Relaxed crystal structures

WO2 (P-6m2), relaxed in r2SCAN+rVV10:
{"group": "P-6m2", "cell": {"a": 2.808, "c": 5.397}, "sites": [["W", "1a", 0, 0, 0], ["O", "2h", "1/3", "2/3", 0.2273]]}

WNF (P63mc), relaxed in r2SCAN+rVV10:
{"group": "P6_3mc", "cell": {"a": 2.887, "c": 10.043}, "sites": [["W", "2b", "1/3", "2/3", 0.25], ["N", "2b", "1/3", "2/3", 0.6428], ["F", "2b", "1/3", "2/3", 0.8947]]}

RuWN2 (P63/mmc), relaxed in r2SCAN+rVV10:
{"group": "P6_3/mmc", "cell": {"a": 2.874, "c": 11.166}, "sites": [["Ru", "2a", 0, 0, 0], ["W", "2d", "2/3", "1/3", 0.25], ["N", "4f", "1/3", "2/3", 0.1331]]}

RuWN2 (P63/mmc), no spin, relaxed in r2SCAN+rVV10:
{"group": "P6_3/mmc", "cell": {"a": 2.87, "c": 11.156}, "sites": [["Ru", "2a", 0, 0, 0], ["W", "2d", "2/3", "1/3", 0.25], ["N", "4f", "1/3", "2/3", 0.1327]]}

WFeSi (F-43m), relaxed in r2SCAN+rVV10:
{"group": "F-43m", "cell": {"a": 5.501}, "sites": [["Si", "4a", 0, 0, 0], ["W", "4b", 0.5, 0.5, 0.5], ["Fe", "4c", 0.25, 0.25, 0.25]]}

WO2 (R3m), relaxed in r2SCAN+rVV10:
{"group": "R3m", "cell": {"a": 2.811, "c": 14.846}, "sites": [["W", "3a", 0, 0, 0], ["O", "3a", 0, 0, 0.2508], ["O", "3a", 0, 0, 0.4159]]}
